Relaxed point defects in GaHf4N3 (P63/mmc)

Each is one defect in a periodic cell, named by the atoms that it adds and removes. Nearby atoms may have rearranged, and its site needn't be the most stable one. Unless it was free, the lattice is the bulk crystal's, which may come from another functional.

One N vacancy (Ga14Hf56N41), relaxed in r2SCAN:
111
Lattice="-7.9944 -2.7693 0 6.3955 -5.5387 0 0 0 24.3565" pbc="T T T"
N 0.007 -5.514 0.003
N 3.172 -5.545 0.003
N 1.617 -2.788 0.003
Hf 1.59 -6.466 1.342
Hf -1.596 -6.446 1.341
Hf -6.383 -3.703 1.341
Hf -3.198 -3.692 1.329
Hf 0.001 -3.682 1.342
Hf 3.206 -3.698 1.342
Hf -1.614 -0.929 1.341
N 0.01 -7.381 2.602
N -4.8 -4.615 2.592
N -1.598 -4.619 2.592
N 1.599 -4.616 2.586
N 4.788 -4.609 2.602
N -0.002 -1.857 2.602
N -3.195 -1.844 2.592
Hf -3.192 -5.544 3.887
Hf -0.004 -5.543 3.888
Hf 3.204 -5.54 3.888
Hf -4.804 -2.772 3.887
Hf -1.597 -2.762 3.887
Hf 1.597 -2.763 3.888
Hf 0 0 3.872
Ga -1.602 -6.464 6.085
Ga 1.6 -6.468 6.085
Ga -6.396 -3.688 6.085
Ga -3.198 -3.692 6.088
Ga -0.006 -3.69 6.085
Ga 3.203 -3.688 6.085
Ga -1.595 -0.925 6.085
Hf -3.197 -5.539 8.291
Hf 0 -5.539 8.289
Hf 3.198 -5.538 8.289
Hf -4.798 -2.769 8.291
Hf -1.599 -2.769 8.291
Hf 1.598 -2.769 8.289
Hf 0 0 8.29
N 0 -7.384 9.586
N -4.797 -4.616 9.585
N -1.598 -4.616 9.585
N 1.599 -4.616 9.584
N 4.796 -4.616 9.586
N -3.198 -1.845 9.585
N 0.001 -1.847 9.586
Hf -1.6 -6.462 10.825
Hf 1.599 -6.461 10.824
Hf -6.396 -3.692 10.825
Hf -3.198 -3.692 10.823
Hf 0 -3.693 10.824
Hf 3.197 -3.693 10.824
Hf -1.598 -0.923 10.825
N -3.198 -5.538 12.178
N 0 -5.538 12.178
N 3.197 -5.539 12.178
N -4.796 -2.769 12.178
N -1.599 -2.77 12.178
N 1.599 -2.77 12.178
N 0 0 12.178
Hf -0.001 -7.385 13.532
Hf -4.796 -4.615 13.533
Hf -1.599 -4.615 13.533
Hf 1.599 -4.616 13.533
Hf 4.797 -4.616 13.532
Hf -3.198 -1.847 13.533
Hf 0.001 -1.846 13.532
N -1.6 -6.461 14.77
N 1.599 -6.463 14.772
N -6.395 -3.692 14.77
N -3.198 -3.692 14.772
N -0.001 -3.692 14.772
N 3.198 -3.692 14.772
N -1.599 -0.924 14.77
Hf -3.197 -5.539 16.067
Hf 0 -5.54 16.065
Hf 3.199 -5.539 16.065
Hf -4.797 -2.77 16.067
Hf -1.599 -2.769 16.067
Hf 1.598 -2.769 16.065
Hf 0 0 16.066
Ga -0.004 -7.383 18.271
Ga -4.802 -4.62 18.271
Ga -1.593 -4.618 18.271
Ga 1.599 -4.616 18.268
Ga 4.797 -4.62 18.271
Ga -3.199 -1.84 18.271
Ga 0.003 -1.844 18.271
Hf -3.196 -5.545 20.468
Hf -0.002 -5.546 20.47
Hf 3.205 -5.536 20.47
Hf -4.803 -2.768 20.468
Hf -1.595 -2.765 20.468
Hf 1.593 -2.764 20.47
Hf 0 0 20.484
N -1.597 -6.451 21.755
N 1.596 -6.464 21.764
N -6.387 -3.699 21.755
N -3.198 -3.692 21.77
N -0.001 -3.689 21.764
N 3.201 -3.693 21.764
N -1.609 -0.927 21.755
Hf 0.015 -7.379 23.015
Hf -4.805 -4.61 23.014
Hf -1.6 -4.626 23.014
Hf 1.599 -4.616 23.028
Hf 4.784 -4.605 23.015
Hf -0.003 -1.862 23.015
Hf -3.189 -1.842 23.014
N -3.216 -5.52 24.354
N -4.771 -2.763 24.354
N -1.606 -2.794 24.354
